Relaxed structures: amorphous SiO2/HfO2 with an oxide layer of 50% Nd and 50% Rb

Each slab has the added oxide between SiO2 below and HfO2 above. Learned potentials melted, quenched and relaxed it. DFT then relaxed only its middle, for up to 12 steps.

A slab (Hf24Nd4O104Rb4Si24), relaxed in r2SCAN:
160
Lattice="10.5 0 0 0 10.5 0 0 0 29" pbc="T T F"
O 1.194 2.421 5.069
O 9.444 0.815 5.429
O 3.773 2.955 5.494
O 1.853 4.984 5.452
O 1.628 7.661 5.547
O 5.391 8.342 5.703
O 7.312 9.922 5.728
O 5.031 0.62 5.843
Si 2.246 3.444 5.787
O 3.962 6.274 5.773
O 1.341 10.381 5.848
Si 0.433 1.247 5.891
O 9.752 8.802 6.018
Si 2.404 6.354 6.142
O 6.418 5.698 6.274
Si 0.856 8.887 6.285
Si 5.823 9.786 6.317
Si 8.786 10.09 6.28
Si 4.861 2.137 6.401
O 6.269 3.005 6.413
Si 5.295 6.881 6.417
Si 6.443 4.4 7.266
O 0.125 1.775 7.394
O 2.088 3.343 7.386
O 2.34 6.485 7.771
O 1.108 8.76 7.883
O 5.719 9.681 7.945
O 8.699 10.322 7.896
O 4.353 1.982 7.953
O 5.27 7.155 8.019
O 5.158 4.375 8.262
O 7.704 4.504 8.297
Si 0.986 2.712 8.374
Si 1.553 7.498 8.784
Si 5.941 8.342 8.874
Si 4.418 3.18 9.045
O 0.121 3.906 9.022
O 7.554 8.245 9.145
O 0.332 6.54 9.29
Si 8.516 9.574 9.32
O 1.607 1.581 9.389
O 3.006 3.717 9.707
Si 7.708 4.49 9.989
Si 0.134 5.147 10.056
O 2.034 8.205 10.139
O 9.87 9.076 10.094
O 7.662 0.156 10.199
O 5.296 2.693 10.288
O 5.223 8.694 10.335
O 9.839 1.343 10.532
O 7.851 2.913 10.485
O 9.145 5.123 10.646
O 6.604 5.308 10.733
Si 0.893 1.228 10.793
Si 8.295 1.452 10.947
Si 0.735 8.807 11.012
Si 2.333 3.6 11.197
O 1.343 4.925 11.189
O 4.393 0.652 11.426
O 1.273 10.315 11.46
O 1.321 2.448 11.749
Si 4.947 9.636 11.711
Si 4.822 2.212 11.762
Rb 4.271 6.276 11.835
O 3.606 3.311 12.132
Rb 8.031 7.327 12.18
O 0.534 7.966 12.31
O 8.142 1.208 12.549
O 6.413 9.678 12.5
O 3.943 8.97 12.766
O 5.786 2.282 12.993
Rb 7.827 4.057 13.348
Si 7.43 0.04 13.478
O 8.713 9.599 13.863
Nd 1.758 9.272 14.08
Rb 1.112 5.57 14.19
O 5.434 6.653 14.286
O 6.631 0.314 14.846
O 3.736 3.972 14.881
O 2.91 7.687 15.011
O 0.018 8.052 15.016
Nd 4.996 8.775 15.108
Nd 4.902 2.023 15.175
Si 9.078 8.706 15.234
O 3.128 0.314 15.341
O 7.901 7.6 15.422
Hf 5.043 5.246 15.544
O 6.513 3.874 15.633
O 9.044 9.617 16.613
O 8.771 2.108 17.186
O 3.667 2.209 17.245
O 1.008 5.32 17.228
O 3.694 5.365 17.151
O 8.691 5.469 17.238
O 3.888 9.152 17.15
O 1.16 9.371 17.202
O 6.228 1.868 17.261
O 1.16 2.116 17.275
O 6.141 5.831 17.266
Nd 2.34 7.343 17.254
O 6.466 9.068 17.266
Hf 2.556 0.359 17.379
Hf 7.587 7.247 17.445
Hf 7.607 3.751 17.49
Hf 7.649 0.376 17.555
Hf 2.373 3.79 17.701
O 9.185 7.544 18.59
Hf 10.202 5.576 18.743
Hf 10.27 2.072 18.764
Hf 5.065 9.06 18.818
Hf 10.445 9.184 18.799
Hf 4.977 2.07 18.868
Hf 4.926 5.631 18.904
O 3.889 0.336 18.979
O 9.13 0.283 18.956
O 9.149 3.802 19.006
O 3.917 7.335 19.008
O 6.404 3.828 19.142
O 1.207 0.39 19.248
O 3.832 3.841 19.166
O 6.447 0.316 19.271
O 1.145 3.819 19.299
O 6.465 7.335 19.275
O 1.051 7.357 19.26
O 0.021 2.095 20.931
O 5.271 2.094 20.932
O 0.02 5.597 20.93
O 5.27 5.597 20.931
O 0.02 9.098 20.929
O 5.27 9.095 20.93
O 2.549 2.088 21.127
O 7.799 2.09 21.128
O 2.549 5.587 21.126
O 7.799 5.588 21.129
O 2.549 9.088 21.126
O 7.798 9.088 21.126
Hf 1.435 0.338 21.415
Hf 6.685 0.338 21.414
Hf 1.436 3.838 21.415
Hf 6.686 3.84 21.416
Hf 1.436 7.338 21.413
Hf 6.686 7.338 21.415
Hf 4.021 2.087 22.517
Hf 9.273 2.089 22.516
Hf 4.021 5.588 22.516
Hf 9.272 5.588 22.515
Hf 4.022 9.087 22.515
Hf 9.272 9.088 22.515
O 0.067 0.343 22.888
O 2.877 0.337 22.941
O 5.317 0.34 22.887
O 8.127 0.338 22.939
O 0.067 3.844 22.885
O 2.876 3.837 22.941
O 5.316 3.842 22.888
O 8.127 3.838 22.943
O 0.068 7.343 22.886
O 2.876 7.337 22.939
O 5.317 7.343 22.888
O 8.127 7.338 22.94

A slab (Hf24Nd4O104Rb4Si24), relaxed in r2SCAN:
160
Lattice="10.5 0 0 0 10.5 0 0 0 29" pbc="T T F"
O 4.05 3.231 5.001
O 6.595 4.036 5.074
O 1.349 4.02 5.254
O 7.47 6.649 5.264
O 6.12 1.372 5.411
O 5.039 7.69 5.419
O 3.249 5.728 5.484
Si 5.555 2.891 5.586
O 6.96 9.418 5.621
Si 2.902 4.169 5.734
O 9.084 4.483 5.673
Si 7.578 5.099 5.838
Si 6.583 7.89 5.901
O 8.576 0.774 6.093
Si 0.034 3.964 6.238
Si 3.808 7.034 6.248
Si 7.029 0.372 6.347
O 2.605 8.134 6.358
O 0.008 2.388 6.626
O 0.534 10.145 6.59
Si 9.966 0.881 6.903
O 5.448 2.96 7.192
Si 1.488 8.949 7.244
O 2.979 3.756 7.325
O 0.316 5.029 7.43
O 6.995 5.216 7.373
O 6.71 7.757 7.525
O 4.504 6.445 7.622
O 0.514 7.755 7.8
O 6.599 0.377 7.971
Si 4.164 3.02 8.149
Si 6.077 6.374 8.092
O 2.411 9.719 8.329
O 9.461 0.794 8.432
Si 0.559 6.25 8.441
O 3.743 1.508 8.558
Si 7.887 0.962 8.919
O 2.109 6.062 9.041
Si 2.766 0.404 9.357
O 7.449 2.514 9.353
O 4.831 3.479 9.549
O 6.157 6.204 9.685
O 10.115 6.298 9.757
O 7.908 0.082 10.228
O 1.348 0.723 10.153
Si 6.162 2.909 10.31
O 3.605 7.923 10.308
Si 2.825 6.514 10.455
O 3.693 10.482 10.588
O 0.156 8.764 10.694
O 5.85 9.277 10.814
O 3.982 5.496 11.022
O 5.937 1.55 11.199
Si 5.642 5.715 11.175
Si 0.028 7.182 11.165
Si 4.274 9.096 11.197
Si 6.691 0.057 11.262
O 6.379 4.172 11.319
Si 0.66 10.192 11.344
O 1.584 6.63 11.487
Rb 9.266 4.122 11.69
O 9.877 0.551 11.92
Rb 2.867 2.784 11.99
O 9.595 6.75 12.336
O 6.055 6.541 12.446
O 1.671 9.904 12.516
O 7.341 10.359 12.717
O 4.283 8.957 12.77
Si 8.907 0.288 13.214
O 8.748 1.604 14.125
O 2.972 1.506 14.228
Rb 6.381 3.243 14.248
Nd 6.116 8.308 14.163
O 9.285 9.571 14.186
Nd 2.83 9.696 14.447
Rb 9.96 7.068 15.05
O 5.155 10.346 15.028
O 3.42 4 15.149
O 4.277 7.615 15.165
Si 3.018 2.47 15.506
Nd 8.876 0.264 16.104
O 1.333 8.93 16.133
O 6.514 5.426 16.17
O 1.628 2.241 16.327
Nd 4.249 5.799 16.329
O 7.317 9.011 16.35
Si 5.341 0.685 16.358
O 6.753 1.551 16.508
O 4.221 1.865 16.521
O 5.287 10.307 17.76
O 0.051 0.356 17.855
Hf 7.14 5.432 18.006
Hf 1.49 8.837 18.023
O 8.254 3.621 18.054
O 2.963 3.92 18.14
O 0.378 6.94 18.079
O 2.905 7.105 18.089
O 8.221 7.173 18.096
O 2.627 0.098 18.207
O 0.433 3.808 18.23
Hf 1.464 1.888 18.264
Hf 6.877 8.819 18.302
O 7.903 0.212 18.401
O 5.636 6.829 18.427
Hf 6.899 2.146 18.511
O 5.779 4.021 18.693
Hf 1.556 5.414 18.703
Hf 4.108 0.085 19.573
O 0.107 8.956 19.617
Hf 9.483 0.165 19.669
O 5.3 1.758 19.671
Hf 4.116 3.516 19.684
Hf 9.53 3.698 19.71
Hf 9.508 7.173 19.668
Hf 4.147 7.343 19.712
O 5.371 8.978 19.817
O 0.093 1.899 19.869
O 2.811 1.934 20.047
O 8.148 5.407 20.071
O 8.122 8.832 20.108
O 2.842 8.873 20.112
O 8.091 2.043 20.16
O 0.235 5.444 20.18
O 3.134 5.445 20.165
O 4.041 0.172 21.803
O 9.29 0.172 21.797
O 4.039 3.668 21.804
O 9.288 3.669 21.799
O 4.036 7.166 21.797
O 9.286 7.167 21.792
O 1.511 0.171 21.997
O 6.758 0.167 21.994
O 1.508 3.669 21.998
O 6.758 3.666 21.996
O 1.505 7.169 21.987
O 6.756 7.168 21.986
Hf 2.625 1.921 22.288
Hf 7.874 1.918 22.281
Hf 2.622 5.42 22.282
Hf 7.872 5.418 22.275
Hf 2.622 8.918 22.279
Hf 7.872 8.917 22.273
Hf 0.036 0.168 23.384
Hf 5.287 0.165 23.388
Hf 0.033 3.669 23.387
Hf 5.286 3.667 23.389
Hf 0.033 7.168 23.379
Hf 5.285 7.166 23.382
O 9.237 8.919 23.749
O 1.179 1.919 23.811
O 3.988 1.921 23.767
O 6.431 1.915 23.808
O 9.237 1.921 23.759
O 1.178 5.421 23.805
O 3.986 5.421 23.759
O 6.43 5.419 23.803
O 9.235 5.423 23.755
O 1.18 8.915 23.804
O 3.988 8.916 23.754
O 6.432 8.914 23.804

A slab (Hf24Nd4O104Rb4Si24), relaxed in r2SCAN:
160
Lattice="10.5 0 0 0 10.5 0 0 0 29" pbc="T T F"
O 5.556 5.339 5.023
O 2.915 6.08 5.05
O 4.749 7.971 5.144
O 3.831 10.454 5.062
O 6.627 9.704 5.166
O 1.243 9.675 5.297
Si 4.431 6.442 5.528
O 7.293 3.114 5.575
O 9.223 9.119 5.565
Si 5.069 9.499 5.602
O 1.045 4.351 5.684
O 0.517 7.113 5.682
Si 2.395 0.167 5.861
O 1.891 1.73 5.915
Si 1.555 5.878 5.939
O 9.864 2.401 5.987
Si 6.113 4.17 6.021
Si 0.204 8.68 6.074
Si 7.862 9.688 6.243
Si 0.844 2.901 6.42
O 4.822 3.277 6.494
Si 8.362 2.306 6.553
O 8.015 0.734 6.732
O 4.457 6.346 7.143
O 5.171 9.845 7.201
O 2.683 10.059 7.347
O 6.718 4.893 7.36
O 1.917 5.953 7.521
O 7.599 8.615 7.458
O 0.293 8.938 7.681
O 8.348 3.036 8.023
O 0.941 3.118 8.033
Si 4.509 2.993 8.073
Si 3.371 5.82 8.205
Si 4.021 10.445 8.183
O 3.85 1.557 8.272
Si 7.117 3.914 8.604
O 3.652 4.265 8.623
O 9.041 6.549 8.781
Si 8.16 7.945 8.818
O 5.921 2.827 8.853
O 9.943 0.537 9.244
Si 0.063 9.542 9.19
O 3.559 6.696 9.544
Si 0.618 3.531 9.556
O 6.807 7.567 9.645
O 4.064 9.805 9.626
O 9.753 4.402 9.826
O 9.208 8.767 9.761
O 6.908 4.825 9.911
O 1.448 9.307 10.007
O 1.775 4.473 10.169
Si 9.528 5.948 10.239
O 0.545 2.281 10.55
Si 6.787 6.271 10.616
Si 9.738 1.226 10.769
Si 2.874 9.661 10.77
O 0.347 6.399 11.097
Si 3.854 6.859 11.122
O 8.472 2.109 11.17
O 8.285 6.242 11.325
O 5.412 6.41 11.47
Si 1.453 5.232 11.578
O 3.442 8.34 11.569
O 2.903 0.423 11.696
Rb 5.819 1.39 11.848
O 10.243 0.248 11.928
O 2.888 5.891 12.005
O 0.94 4.231 12.685
Nd 1.391 1.753 12.874
Rb 9.388 8.352 13.163
Nd 8.837 3.624 13.296
O 6.864 2.975 14.123
Rb 3.999 4.363 14.207
O 8.98 5.757 14.294
O 10.197 2.311 14.425
O 2.645 1.866 14.643
O 6.811 6.371 15.708
Si 8.443 6.008 15.792
Rb 1.502 6.777 16.078
Nd 1.221 2.512 16.194
Nd 6.705 3.044 16.324
O 4.269 7.293 16.417
O 8.562 4.505 16.548
O 9.171 7.257 16.535
O 2.511 4.249 16.56
Si 5.515 6.326 16.689
O 5.184 4.707 16.794
O 2.572 2.145 18.175
O 5.141 2.315 18.165
O 7.886 2.352 18.204
Hf 3.626 4.021 18.181
O 5.799 6.719 18.241
O 10.403 2.373 18.301
O 0.218 5.707 18.343
O 2.682 9.49 18.252
O 7.936 9.526 18.306
O 10.422 9.564 18.333
O 5.192 9.587 18.395
O 3.09 5.979 18.539
O 8.186 5.979 18.643
Hf 3.95 7.841 18.612
Hf 9.104 7.816 18.585
Hf 9.209 4.25 18.681
Hf 3.847 0.629 18.776
Hf 9.07 0.68 18.802
Hf 1.271 9.411 19.85
Hf 1.254 2.386 19.895
Hf 6.439 2.512 19.851
O 2.408 4.039 19.899
Hf 1.449 5.908 19.874
Hf 6.539 9.46 19.889
Hf 6.639 5.975 19.951
O 7.704 4.102 20.091
O 5.187 4.274 20.097
O 2.419 7.758 20.067
O 2.399 0.658 20.21
O 7.624 0.749 20.18
O 10.399 7.702 20.234
O 7.685 7.808 20.152
O 10.345 0.714 20.357
O 5.099 0.792 20.357
O 10.406 4.115 20.357
O 5.113 7.751 20.354
O 1.012 2.463 21.997
O 6.262 2.463 21.995
O 1.013 5.964 21.999
O 6.263 5.965 21.996
O 1.016 9.458 22.001
O 6.264 9.461 21.997
O 3.735 2.471 22.19
O 8.985 2.462 22.189
O 3.734 5.974 22.192
O 8.986 5.966 22.193
O 3.735 9.469 22.192
O 8.987 9.463 22.192
Hf 4.85 0.719 22.478
Hf 10.101 0.714 22.479
Hf 4.85 4.222 22.478
Hf 10.1 4.215 22.479
Hf 4.853 7.721 22.481
Hf 10.104 7.715 22.484
Hf 2.265 2.47 23.581
Hf 7.513 2.463 23.579
Hf 2.265 5.97 23.584
Hf 7.515 5.964 23.581
Hf 2.268 9.468 23.585
Hf 7.516 9.463 23.581
O 0.969 0.72 23.954
O 3.411 0.721 24.003
O 6.218 0.718 23.953
O 8.66 0.713 24.003
O 0.969 4.22 23.954
O 3.411 4.221 24.005
O 6.219 4.218 23.953
O 8.66 4.212 24.002
O 0.974 7.714 23.96
O 3.417 7.722 24.011
O 6.223 7.715 23.955
O 8.665 7.715 24.009

A slab (Hf24Nd4O104Rb4Si24), relaxed in r2SCAN:
160
Lattice="10.5 0 0 0 10.5 0 0 0 29" pbc="T T F"
O 7.792 6.409 5.123
O 9.318 0.576 5.237
O 5.131 6.697 5.231
O 4.4 3.028 5.313
O 6.5 4.325 5.276
O 0.735 9.336 5.261
O 9.634 3.344 5.407
O 1.735 3.892 5.498
O 2.828 7.731 5.52
O 7.236 1.981 5.562
O 10.344 5.91 5.614
Si 6.416 5.857 5.698
Si 8.843 1.992 5.897
Si 5.953 2.95 5.878
O 9.013 8.357 5.877
Si 0.259 4.372 6.018
Si 9.833 9.723 5.973
Si 9.035 6.769 6.079
Si 2.049 9.017 6.118
Si 3.193 3.701 6.226
O 2.794 10.474 6.226
Si 3.943 6.858 6.334
O 3.531 5.275 6.707
O 3.059 2.506 7.349
O 6.294 5.914 7.327
O 9.304 1.963 7.466
O 5.747 2.725 7.467
Si 2.815 0.906 7.578
O 0.318 4.396 7.645
O 4.352 7.884 7.57
O 1.593 8.544 7.601
O 9.842 10.011 7.573
O 8.743 6.346 7.651
Si 10.226 0.905 8.3
O 1.346 0.961 8.269
Si 7.461 5.685 8.429
O 3.918 0.04 8.463
O 7.516 4.09 8.746
Si 4.241 8.973 8.741
Si 6.356 2.884 8.986
Si 0.56 5.009 9.123
O 1.487 6.374 9.061
Si 1.605 7.996 9.117
O 7.032 1.409 9.366
O 5.624 8.83 9.465
O 7.199 6.712 9.698
O 9.851 0.895 9.836
O 3.087 8.38 9.762
O 1.355 3.832 9.937
O 5.337 3.378 10.054
O 9.814 5.434 10.104
O 0.578 8.741 10.097
Si 6.755 8.127 10.372
O 7.759 9.41 10.485
Rb 3.997 5.467 10.631
Si 7.058 0.444 10.691
O 5.68 0.289 11.433
Si 9.68 1.074 11.41
Si 1.154 3.495 11.529
O 8.111 1.224 11.734
Si 9.914 5.769 11.732
Si 0.438 8.793 11.739
O 10.469 2.421 11.809
O 5.982 7.769 11.758
O 10.165 7.381 12.025
O 2.54 2.937 12.119
O 0.797 4.95 12.182
O 10.158 10.203 12.189
Nd 4.046 9.496 12.332
O 1.802 9.013 12.53
Rb 5.937 2.974 12.598
O 8.745 5.36 12.698
O 5.423 5.586 13.237
Si 5.853 7.126 13.328
O 3.764 0.911 13.39
Si 2.78 2.148 13.561
O 4.506 7.884 13.895
O 1.327 1.683 14.165
O 7.098 7.606 14.181
O 3.382 3.236 14.612
Nd 9.077 6.683 14.624
O 0.115 8.296 14.696
Hf 0.699 10.107 14.696
Nd 3.946 5.508 15.11
Rb 8.162 2.609 15.368
O 9.875 0.33 15.911
O 2.194 10.363 15.953
O 9.304 5.061 16.16
Rb 5.941 9.738 16.197
Nd 1.882 2.429 16.408
O 5.672 5.308 16.374
O 2.26 4.883 16.576
O 7.843 1.074 17.646
O 8.01 8.805 17.804
O 3.918 8.872 17.8
O 0.638 8.863 17.914
Hf 2.339 10.06 17.911
Hf 9.342 10.347 17.891
O 0.52 3.504 18.008
O 7.563 3.602 17.951
O 3.244 1.428 18.122
Hf 9.29 4.779 18.068
O 0.746 0.933 18.21
Hf 6.041 4.969 18.257
O 4.101 4.13 18.356
Hf 2.127 4.936 18.521
O 0.275 5.993 18.806
O 7.92 6.048 18.773
O 5.587 6.739 19.042
Hf 7.499 2.108 19.402
O 2.625 6.649 19.395
O 5.735 1.245 19.451
Hf 7.497 7.885 19.452
Hf 4.18 8.017 19.543
Hf 4.243 2.494 19.563
Hf 0.716 7.777 19.555
O 9.238 0.975 19.745
Hf 0.321 2.272 19.66
O 2.217 3.437 20.03
O 9.32 3.6 19.99
O 5.94 3.726 20.043
O 9.387 8.636 20.036
O 2.329 9.168 19.998
O 5.895 9.003 20.097
O 0.6 2.471 21.702
O 4.097 2.472 21.701
O 7.598 2.473 21.703
O 0.6 7.723 21.694
O 4.1 7.724 21.693
O 7.601 7.724 21.695
O 0.6 4.998 21.892
O 4.097 4.998 21.889
O 7.598 5 21.891
O 0.599 10.25 21.891
O 4.105 10.251 21.89
O 7.603 10.252 21.888
Hf 2.348 3.881 22.184
Hf 5.847 3.884 22.181
Hf 9.348 3.883 22.183
Hf 2.352 9.135 22.174
Hf 5.853 9.135 22.174
Hf 9.35 9.135 22.177
Hf 0.6 1.218 23.285
Hf 4.102 1.218 23.284
Hf 7.602 1.219 23.285
Hf 0.601 6.471 23.279
Hf 4.099 6.471 23.277
Hf 7.6 6.471 23.279
O 2.348 7.764 23.646
O 5.85 7.766 23.649
O 2.353 0.069 23.704
O 5.855 0.072 23.706
O 9.348 0.07 23.709
O 2.347 2.511 23.66
O 5.845 2.516 23.657
O 9.352 2.514 23.657
O 2.35 5.321 23.708
O 5.848 5.326 23.703
O 9.349 5.324 23.706
O 9.352 7.764 23.651

A slab (Hf24Nd4O104Rb4Si24), relaxed in r2SCAN:
160
Lattice="10.5 0 0 0 10.5 0 0 0 29" pbc="T T F"
O 3.676 7.601 5.089
O 3.082 10.198 5.223
O 5.307 5.463 5.304
O 2.122 2.226 5.386
O 2.661 4.949 5.38
O 0.123 4.007 5.581
O 5.762 9.239 5.596
Si 3.829 6.07 5.686
O 0.396 0.261 5.814
O 7.866 4.524 5.838
O 7.292 7.121 5.83
Si 4.127 9.036 5.768
O 8.884 2.026 5.939
Si 1.704 3.715 5.942
O 8.358 9.813 5.893
Si 1.979 0.696 5.962
Si 6.698 5.622 6.185
Si 9.169 3.607 6.263
Si 7.172 8.71 6.262
Si 9.377 0.523 6.391
O 3.804 6.419 7.269
O 4.008 9.13 7.385
O 1.901 3.538 7.545
O 2.336 0.606 7.556
O 6.119 5.39 7.737
O 9.402 3.874 7.848
O 7.287 8.563 7.896
O 9.405 0.626 8.018
O 8.967 6.445 8.132
Si 3.455 10.267 8.38
Si 4.685 5.792 8.46
Si 9.754 5.168 8.753
O 0.86 5.498 8.805
Si 8.414 7.812 8.806
O 4.608 0.813 8.903
Si 2.028 4.353 8.913
O 3.592 4.758 9.08
Si 8.852 0.147 9.415
O 9.28 9.052 9.379
O 7.29 0.709 9.507
O 5.114 6.768 9.651
O 2.849 9.47 9.698
Si 5.817 1.31 9.887
O 5.605 2.941 10.058
O 1.719 3.426 10.206
O 7.726 7.317 10.226
O 9.392 5.016 10.293
O 9.847 0.755 10.506
Si 4.694 6.489 11.184
Si 2.806 8.817 11.207
O 3.253 7.215 11.326
O 5.502 1.004 11.448
Si 5.027 3.394 11.534
O 4.527 4.943 11.546
O 6.674 9.33 11.585
Si 7.25 7.825 11.691
Si 1.973 3.155 11.772
O 8.816 2.576 11.926
Si 9.886 1.353 11.987
O 3.559 2.742 12.026
O 1.404 8.818 11.985
Nd 10.26 6.062 12.104
O 3.975 9.521 12.085
O 5.881 6.999 12.169
O 0.947 1.94 12.291
Si 5.472 10.148 12.339
O 6.291 3.446 12.586
O 1.482 4.355 12.755
O 8.421 7.635 12.771
Si 7.899 3.413 12.958
O 9.553 0.274 13.101
O 8.614 4.84 13.232
O 5.624 10.3 13.881
Nd 0.36 9.202 13.994
O 7.996 2.544 14.334
O 0.022 6.964 14.268
Rb 4.14 8.216 14.737
Nd 0.914 3.081 14.774
Rb 4.75 4.893 14.937
Nd 8.358 6.552 15.08
O 0.953 0.834 15.237
Rb 7.781 10.416 15.322
Rb 4.261 0.961 15.745
O 7.287 4.681 15.702
Si 7.925 3.234 15.82
O 6.551 7.746 15.832
O 2.758 3.348 15.94
O 9.556 3.244 16.218
O 10.167 9.111 16.487
O 6.906 2.249 16.627
O 2.358 9.655 17.031
Hf 0.742 0.224 17.06
O 8.396 6.676 17.643
O 4.475 6.982 17.793
Hf 6.388 7.971 17.765
O 4.733 4.342 17.878
O 1.115 4.515 17.949
O 4.971 9.504 17.858
O 1.373 1.935 18.011
Hf 2.88 3.305 17.961
O 7.972 9.271 17.97
O 1.208 7.393 18.182
O 9.476 1.141 18.285
Hf 10.081 3.08 18.274
O 8.137 3.87 18.278
Hf 9.754 8.055 18.256
Hf 6.204 2.972 18.387
Hf 3.057 8.305 18.377
O 4.31 1.849 18.468
O 6.48 6.665 19.401
Hf 8.214 0.029 19.505
Hf 4.891 0.158 19.523
O 6.662 1.394 19.481
Hf 8.155 5.491 19.494
Hf 4.664 5.654 19.496
Hf 1.228 5.764 19.579
O 9.855 6.599 19.757
O 2.946 4.239 19.858
O 2.996 6.788 19.866
O 9.835 9.322 19.851
O 3.203 9.546 19.91
O 10.022 4.08 20
O 6.339 4.228 20.01
O 6.465 9.414 20.027
O 1.223 0.12 21.632
O 4.723 0.123 21.626
O 8.214 0.122 21.629
O 1.225 5.372 21.636
O 4.728 5.374 21.638
O 8.217 5.373 21.64
O 1.228 2.843 21.825
O 4.724 2.846 21.83
O 8.223 2.846 21.828
O 1.226 8.093 21.828
O 4.729 8.092 21.831
O 8.225 8.092 21.828
Hf 2.976 3.959 22.119
Hf 6.474 3.962 22.122
Hf 9.976 3.959 22.117
Hf 2.978 9.207 22.112
Hf 6.476 9.208 22.112
Hf 9.975 9.207 22.113
Hf 1.226 1.37 23.215
Hf 4.724 1.368 23.215
Hf 8.222 1.372 23.214
Hf 1.227 6.622 23.22
Hf 4.728 6.621 23.225
Hf 8.225 6.623 23.224
O 2.978 0.072 23.585
O 6.471 0.075 23.586
O 9.968 0.075 23.585
O 2.973 2.515 23.644
O 6.474 2.517 23.644
O 9.976 2.516 23.637
O 2.976 5.325 23.594
O 6.473 5.326 23.602
O 9.977 5.325 23.592
O 2.977 7.767 23.642
O 6.479 7.77 23.646
O 9.976 7.768 23.642

A slab (Hf24Nd4O104Rb4Si24), relaxed in r2SCAN:
160
Lattice="10.5 0 0 0 10.5 0 0 0 29" pbc="T T F"
O 2.317 4.683 5.039
O 4.77 3.497 5.232
O 10.159 4.002 5.201
O 4.715 6.122 5.309
O 7.372 3.883 5.591
Si 3.841 4.795 5.631
O 1.594 2.268 5.812
Si 1.159 3.825 5.827
O 6.919 7.622 5.843
O 6.469 1.469 6.064
Si 6.066 3.047 6.115
O 2.811 0.039 6.185
Si 8.874 3.632 6.153
O 8.157 9.908 6.186
Si 5.41 7.195 6.319
O 8.982 2.022 6.446
O 4.389 8.449 6.387
O 9.612 7.793 6.599
Si 7.846 0.887 6.742
Si 8.081 8.376 6.727
Si 2.26 1.358 6.961
Si 3.17 9.232 7.078
O 3.602 4.779 7.23
O 1.856 8.238 7.245
O 1.033 4.197 7.414
O 8.996 4.578 7.475
O 5.712 3.369 7.687
Si 0.318 7.854 7.72
O 3.384 2.216 7.774
O 5.585 6.609 7.834
O 1.217 0.791 8.064
Si 4.162 3.597 8.173
O 7.768 0.681 8.327
Si 10.361 4.846 8.328
O 7.567 8.204 8.286
O 0.245 6.421 8.494
O 3.718 9.927 8.454
O 10.392 9.069 8.697
Si 6.647 7.055 8.973
Si 0.639 10.373 9.261
O 7.572 5.844 9.542
O 10.407 4.078 9.706
O 4.197 3.724 9.773
Si 7.259 0.845 9.882
O 5.77 1.493 9.929
Si 3.33 10.203 10.036
O 1.815 9.677 10.117
O 10.27 0.712 10.282
O 5.884 7.743 10.254
O 3.265 1.318 10.396
Si 4.562 2.323 10.603
O 7.295 9.906 10.628
O 8.122 1.823 10.859
Si 7.8 5.814 11.184
Si 0.066 4.29 11.302
O 4.081 9.548 11.301
Si 6.858 8.527 11.35
O 8.057 7.429 11.503
Si 9.54 1.405 11.559
O 9.253 5.197 11.672
O 1.52 4.662 11.819
O 10.367 2.782 11.922
O 6.54 5.157 11.868
O 4.522 2.792 12.114
Rb 0.174 7.742 12.097
O 2.974 7.378 12.339
Nd 4.213 5.396 12.409
Si 3.218 8.942 12.631
Nd 2.268 2.428 12.765
O 9.574 0.623 12.918
O 6.376 8.817 12.851
O 1.93 9.858 12.931
O 5.312 6.605 13.968
O 4.152 9.037 13.984
O 3.206 4.081 14.114
Si 5.536 8.172 14.127
Rb 7.479 4.452 14.358
O 9.119 8.883 14.45
Rb 7.261 0.506 14.677
O 2.499 1.574 14.747
Nd 0.451 10.387 14.725
O 9.695 5.908 15.235
Rb 2.768 6.779 15.34
O 6.175 8.555 15.564
Hf 3.632 2.903 15.743
Hf 9.141 7.692 15.928
O 0.053 1.755 16.111
O 5.162 4.249 16.117
O 4.999 1.513 16.329
O 0.429 8.57 16.265
Nd 10.443 4.598 16.895
O 2.399 3.126 17.369
O 8.285 4.22 17.358
O 7.335 6.619 17.457
O 8.287 8.824 17.479
O 4.897 6.683 17.631
Hf 6.155 8.359 17.593
Hf 6.115 4.919 17.665
O 2.049 10.228 17.744
Si 5.671 1.421 17.804
O 2.095 6.93 17.831
O 6.527 0.035 17.895
Hf 0.807 1.464 17.883
O 10.027 6.617 17.958
O 6.472 2.799 18.117
Hf 0.716 8.435 18.278
O 10.089 0.049 18.45
O 10.209 2.972 18.724
O 4.46 1.429 18.919
O 4.521 8.767 18.85
O 4.617 4.708 19.099
Hf 3.476 6.718 19.127
Hf 8.287 3.188 19.17
Hf 8.494 6.87 19.222
Hf 8.358 10.039 19.209
Hf 3.177 3.359 19.326
Hf 3.287 10.24 19.297
O 2.044 1.547 19.737
O 7.474 5.022 19.721
O 7.101 8.354 19.687
O 9.735 8.417 19.711
O 7.693 1.379 19.819
O 2.124 4.972 19.751
O 2.124 8.508 19.806
O 3.263 3.209 21.403
O 8.514 3.206 21.406
O 3.259 6.716 21.401
O 8.511 6.705 21.405
O 3.265 10.208 21.398
O 8.517 10.201 21.407
O 0.738 3.209 21.595
O 5.99 3.208 21.6
O 0.735 6.71 21.594
O 5.986 6.708 21.597
O 0.74 10.208 21.593
O 5.991 10.207 21.599
Hf 1.856 1.459 21.884
Hf 7.106 1.457 21.892
Hf 1.852 4.961 21.885
Hf 7.103 4.959 21.891
Hf 1.855 8.459 21.883
Hf 7.104 8.457 21.89
Hf 4.519 3.207 22.987
Hf 9.771 3.206 22.987
Hf 4.516 6.709 22.985
Hf 9.768 6.707 22.987
Hf 4.518 10.206 22.984
Hf 9.773 10.205 22.986
O 0.419 1.456 23.407
O 3.227 1.46 23.355
O 5.667 1.457 23.413
O 8.479 1.459 23.362
O 0.417 4.958 23.41
O 3.223 4.963 23.356
O 5.664 4.958 23.413
O 8.477 4.959 23.36
O 0.419 8.458 23.41
O 3.226 8.464 23.356
O 5.666 8.455 23.412
O 8.477 8.456 23.363
